Relaxed point defects in MgBeSe2 (I-42d)

Each is one defect in a periodic cell, named by the atoms that it adds and removes. Nearby atoms may have rearranged, and its site needn't be the most stable one. Unless it was free, the lattice is the bulk crystal's, which may come from another functional.

As in place of one Se atom (AsBe12Mg12Se23, charge +1), relaxed in r2SCAN:
48
Lattice="2.8221 -8.4664 -5.3563 2.8221 8.4664 -5.3563 8.4664 -2.8221 5.3563" pbc="T T T"
Mg 5.771 -0.091 -10.455
Be 8.282 -0.336 -8.215
Mg 5.611 -2.947 -8.067
Mg 5.636 2.893 -7.941
Se 6.954 -1.235 -6.753
Se 4.233 -4.53 -6.663
Se 4.213 1.15 -6.715
Mg 8.544 -2.763 -5.494
Be 5.792 -5.543 -5.389
Mg 2.852 -2.81 -5.378
Be 5.61 -0.002 -5.387
Mg 8.334 2.921 -5.377
Be 5.636 5.624 -5.368
Mg 2.808 2.771 -5.326
Be 11.694 -0.295 -4.963
Se 6.863 -4.032 -4.124
Se 6.824 1.373 -4.062
Se 12.408 -4.283 -3.969
Se 4.464 -1.368 -4.027
Se 10.136 -1.414 -4
Se 4.515 4.178 -4.038
As 4.729 -6.799 -3.857
Mg 8.438 -5.541 -2.849
Be 5.662 -2.741 -2.715
Mg 8.464 0.016 -2.653
Be 5.682 2.776 -2.708
Be 11.261 -2.878 -2.637
Mg 2.813 0.015 -2.646
Be 11.24 2.836 -2.61
Mg 8.533 5.581 -2.603
Se 6.389 -7.001 -2.011
Se 4.219 -3.859 -1.375
Se 9.83 -4.01 -1.331
Se 1.397 -1.645 -1.293
Se 7.062 -1.647 -1.327
Se 9.881 1.644 -1.293
Se 4.277 1.674 -1.348
Se 7.083 3.922 -1.336
Se 9.981 -9.7 -1.204
Be 8.439 -2.836 0.005
Mg 5.634 -0.009 0.015
Be 8.453 2.767 0.035
Se 7.296 -4.284 1.318
Se 4.029 -1.525 1.343
Se 9.62 -7.007 1.357
Se 9.59 -1.444 1.365
Se 7.296 1.359 1.405
Be 8.494 -0.034 2.728

As in place of one Se atom (AsBe12Mg12Se23, charge +3), loosely relaxed in r2SCAN:
48
Lattice="2.8221 -8.4664 -5.3563 2.8221 8.4664 -5.3563 8.4664 -2.8221 5.3563" pbc="T T T"
Mg 5.643 -2.757 -8.147
Mg 5.391 3.09 -7.797
Be 8.683 -0.021 -7.609
Se 4.255 1.125 -6.784
Se 4.198 -4.357 -6.741
Se 7.036 -1.12 -6.707
Be 5.79 -5.086 -5.578
Be 5.56 5.489 -5.493
Be 5.61 0.047 -5.381
Mg 8.457 -2.776 -5.34
Be 11.386 -0.048 -5.304
As 5.117 -7.992 -4.278
Se 12.385 -4.252 -4.088
Se 6.818 1.398 -4.053
Se 4.424 4.155 -4.093
Se 6.788 -4.157 -3.958
Se 10.149 -1.406 -4.046
Se 4.5 -1.328 -4.005
Be 5.989 3.093 -3.066
Be 11.219 2.763 -2.765
Mg 8.525 -5.605 -2.701
Be 11.256 -2.832 -2.735
Be 5.626 -2.718 -2.672
Mg 2.711 -0.063 -2.727
Mg 8.473 -0.026 -2.688
Mg 8.548 5.591 -2.491
Se 1.41 -1.843 -1.48
Se 9.857 -3.917 -1.355
Se 9.852 1.647 -1.384
Se 9.981 -9.624 -1.292
Se 4.317 -4.001 -1.34
Se 7.035 -1.634 -1.328
Se 6.962 3.944 -1.343
Se 7.242 -7.278 -1.245
Se 3.667 1.39 -0.73
Mg 11.266 5.408 -0.162
Mg 11.21 -0.092 -0.089
Mg 5.718 -5.665 0.008
Mg 11.278 -5.522 0.002
Be 8.44 -2.802 -0.009
Be 8.464 2.756 -0.042
Mg 5.711 -0.055 0.1
Se 9.633 -7.015 1.272
Se 7.276 -4.19 1.349
Se 3.797 -1.473 1.27
Se 9.598 -1.405 1.34
Se 7.321 1.408 1.343
Be 8.484 -0.003 2.652

As in place of one Se atom (AsBe12Mg12Se23, charge +2, atomic moments summing to 0.5 μB), loosely relaxed in r2SCAN:
48
Lattice="2.8221 -8.4664 -5.3563 2.8221 8.4664 -5.3563 8.4664 -2.8221 5.3563" pbc="T T T"
Mg 5.656 -2.765 -8.12
Be 8.661 -0.153 -7.901
Se 4.314 1.145 -6.833
Se 4.17 -4.347 -6.735
Se 7.045 -1.147 -6.711
Be 5.685 -5.131 -5.478
Mg 8.48 -2.786 -5.379
Be 5.631 0.032 -5.405
Be 5.636 5.544 -5.382
As 4.776 -7.481 -4.17
Se 12.398 -4.261 -4.081
Se 10.151 -1.401 -4.06
Se 6.843 1.398 -4.065
Se 6.789 -4.125 -3.954
Se 4.48 -1.293 -3.983
Se 4.449 4.154 -4.046
Be 6.006 3.07 -3.038
Mg 2.825 -5.576 -2.745
Mg 8.502 -5.617 -2.683
Be 11.283 -2.823 -2.748
Mg 2.677 -0.049 -2.673
Mg 8.477 -0.031 -2.682
Be 11.29 2.755 -2.705
Be 5.615 -2.714 -2.642
Mg 8.535 5.525 -2.592
Se 9.896 -9.616 -1.377
Se 4.271 -4.013 -1.372
Se 9.862 -3.896 -1.372
Se 9.878 1.628 -1.374
Se 7.142 -7.327 -1.349
Se 1.404 -1.784 -1.343
Se 7.022 -1.61 -1.303
Se 6.989 3.893 -1.312
Se 3.57 1.353 -0.61
Mg 11.305 -0.074 -0.115
Mg 11.189 5.544 -0.142
Be 8.512 -8.478 -0.015
Mg 5.729 -5.659 -0.043
Mg 11.258 -5.502 0.012
Be 8.452 -2.793 -0.004
Be 8.48 2.737 -0.032
Mg 5.654 -0.116 0.22
Se 9.654 -7.045 1.28
Se 7.351 -4.254 1.333
Se 9.636 -1.378 1.321
Se 7.315 1.412 1.343
Se 4.001 -1.632 1.418
Be 8.47 -0.001 2.646

As in place of one Se atom (AsBe24Mg24Se47, charge -1), relaxed in r2SCAN:
96
Lattice="-8.4664 -8.4664 -5.3563 8.4664 -8.4664 -5.3563 5.6442 -5.6442 10.7126" pbc="T T T"
Mg 0.055 -16.88 -10.667
As 1.71 -15.52 -9.376
Mg 0.054 -14.162 -8.085
Se 1.422 -18.097 -6.675
Se -4.229 -12.444 -6.705
Se 1.399 -12.417 -6.696
Be 0.007 -16.936 -5.365
Mg -2.806 -14.105 -5.37
Mg 2.81 -14.127 -5.421
Be -5.636 -11.282 -5.363
Be 0.006 -11.275 -5.361
Be 5.642 -11.292 -5.35
Mg 2.831 -8.467 -5.353
Se 4.501 -18.341 -4.022
Se 1.163 -15.519 -4.021
Se -1.141 -12.694 -4.018
Se 4.473 -12.72 -4.034
Se -4.473 -9.906 -4.01
Se 1.155 -9.864 -4.011
Se 6.794 -9.88 -4.031
Se -1.166 -7.053 -4.021
Se 4.495 -7.05 -4.024
Mg 2.831 -16.932 -2.688
Be 0.011 -14.11 -2.685
Be 5.646 -14.108 -2.684
Mg -2.811 -11.287 -2.678
Mg 2.826 -11.293 -2.693
Mg 8.478 -11.254 -2.687
Be -0.002 -8.455 -2.679
Be 5.657 -8.468 -2.685
Be -5.672 -8.425 -2.719
Mg -2.859 -5.646 -2.688
Mg 2.831 -5.642 -2.688
Se 4.224 -20.902 -1.353
Se 7.066 -12.949 -1.354
Se -1.402 -15.263 -1.343
Se 4.246 -15.274 -1.339
Se 1.421 -12.957 -1.342
Se -1.392 -9.622 -1.33
Se 4.23 -9.618 -1.348
Se -4.202 -7.336 -1.327
Se 1.414 -7.301 -1.341
Se 7.047 -7.32 -1.329
Se -1.421 -3.978 -1.35
Be 2.836 -19.745 -0.005
Mg 5.654 -16.969 -0.002
Mg 0.01 -16.926 0.007
Be -2.81 -14.107 0.002
Be 2.832 -14.117 -0.004
Be 8.465 -14.108 -0.004
Mg 0.01 -11.296 0.012
Mg 5.657 -11.283 -0.018
Mg 11.288 -11.288 0.007
Be -2.805 -8.459 0.006
Be 2.828 -8.458 -0.006
Mg -0.003 -5.628 -0.004
Se 3.973 -18.337 1.349
Se 1.658 -15.497 1.349
Se 7.307 -15.52 1.328
Se -1.659 -12.703 1.347
Se 3.998 -12.699 1.318
Se 9.62 -12.709 1.345
Se 1.682 -9.87 1.33
Se 7.314 -9.879 1.338
Se -1.65 -7.047 1.343
Se 3.983 -7.043 1.334
Se 1.67 -4.227 1.336
Be 2.822 -16.926 2.668
Be 8.468 -16.932 2.676
Mg -0.008 -14.097 2.739
Mg 5.641 -14.12 2.674
Mg 11.302 -14.114 2.685
Be -2.82 -11.283 2.683
Be 2.843 -11.291 2.66
Be 8.465 -11.291 2.677
Mg 0.006 -8.467 2.681
Mg 5.652 -8.459 2.669
Be 2.822 -5.635 2.675
Se 4.223 -15.77 4.021
Se 9.88 -15.777 4.02
Se 7.056 -12.451 4.016
Se 1.447 -12.416 3.992
Se -1.397 -10.131 3.994
Se 4.247 -10.13 4.006
Se 9.875 -10.13 4.012
Se 1.419 -6.792 4.015
Se 4.239 -4.492 4.02
Mg 2.787 -14.104 5.358
Be -0.027 -11.33 5.388
Be 5.642 -11.295 5.352
Mg 2.831 -8.463 5.359
Se 6.802 -9.886 6.682
Se 1.166 -9.845 6.685
Se 4.505 -7.055 6.69
Be 5.649 -8.476 8.031
Se 7.043 -7.338 9.367

As in place of one Se atom (AsBe24Mg24Se47, atomic moments summing to 0.5 μB), relaxed in r2SCAN:
96
Lattice="-8.4664 -8.4664 -5.3563 8.4664 -8.4664 -5.3563 5.6442 -5.6442 10.7126" pbc="T T T"
Mg -0.084 -14.163 -8.109
Se 1.4 -12.508 -6.76
Se 1.432 -18.101 -6.677
Se -4.243 -12.432 -6.704
Mg 2.82 -14.13 -5.364
Be 0.004 -11.323 -5.387
Be 5.633 -11.304 -5.353
Mg 2.819 -8.47 -5.356
Be -5.639 -11.274 -5.344
Mg 8.386 -8.411 -5.284
Se 4.504 -18.342 -4.013
Se 1.155 -15.53 -4.017
Se -1.147 -12.713 -4.03
Se 4.48 -12.713 -4.018
Se -4.453 -9.899 -4.008
Se 1.153 -9.901 -4.038
Se 6.773 -9.9 -3.999
As -6.635 -7.057 -4.012
Se -1.151 -7.055 -4.021
Se 4.489 -7.055 -4.022
Mg 2.826 -16.937 -2.68
Be 0.002 -14.119 -2.682
Be 5.648 -14.115 -2.678
Mg -2.798 -11.305 -2.67
Mg 2.818 -11.297 -2.68
Mg 8.484 -11.285 -2.673
Be 0 -8.477 -2.69
Be 5.628 -8.477 -2.676
Mg -2.819 -5.647 -2.678
Mg 2.82 -5.643 -2.684
Be -5.598 -8.479 -2.645
Se 4.215 -20.896 -1.355
Se 1.413 -7.32 -1.352
Se -1.414 -15.26 -1.34
Se 4.236 -15.269 -1.341
Se 1.408 -12.964 -1.341
Se 7.064 -12.959 -1.346
Se -1.397 -9.628 -1.336
Se 4.222 -9.624 -1.343
Se -4.199 -7.321 -1.313
Se 7.041 -7.333 -1.334
Se -1.41 -3.968 -1.338
Mg -0.002 -16.927 -0.001
Mg 5.659 -16.94 -0.011
Be -2.818 -14.104 0.003
Be 2.827 -14.11 -0.004
Be 8.469 -14.114 -0.001
Mg 0.012 -11.29 0.007
Mg 5.652 -11.289 -0.015
Mg 11.295 -11.299 0.02
Be -2.797 -8.471 0.015
Be 2.821 -8.466 -0.006
Be 8.478 -8.48 0
Mg 0.006 -5.642 -0.009
Mg 5.635 -5.639 -0.007
Se 3.95 -18.325 1.313
Se 1.658 -15.509 1.337
Se 7.315 -15.524 1.338
Se -1.664 -12.695 1.337
Se 3.99 -12.699 1.327
Se 9.614 -12.706 1.347
Se 1.678 -9.869 1.337
Se 7.31 -9.879 1.333
Se 3.973 -7.052 1.333
Se -1.653 -7.05 1.341
Se 1.674 -4.231 1.334
Be 2.81 -16.921 2.67
Be 8.468 -16.947 2.662
Mg -0.003 -14.098 2.687
Mg 5.649 -14.111 2.677
Mg 11.275 -14.124 2.682
Be -2.809 -11.281 2.679
Be 2.842 -11.284 2.658
Be 8.458 -11.288 2.676
Mg 0.009 -8.462 2.68
Mg 5.648 -8.461 2.67
Be 2.827 -5.638 2.675
Se 4.239 -15.793 4.006
Se 9.864 -15.797 4.024
Se 1.446 -12.44 3.989
Se 7.055 -12.437 4.025
Se -1.393 -10.133 4.008
Se 4.243 -10.13 4.01
Se 9.864 -10.133 4.01
Se 1.42 -6.792 4.014
Se 4.236 -4.491 4.019
Be 0.05 -11.278 5.334
Be 11.273 -11.281 5.343
Mg 2.846 -8.45 5.346
Mg 2.828 -14.114 5.351
Be 5.646 -11.276 5.363
Se 1.19 -9.855 6.686
Se 6.796 -9.854 6.713
Se 4.498 -7.043 6.705
Be 5.648 -8.434 8.063
Se 7.041 -7.253 9.437
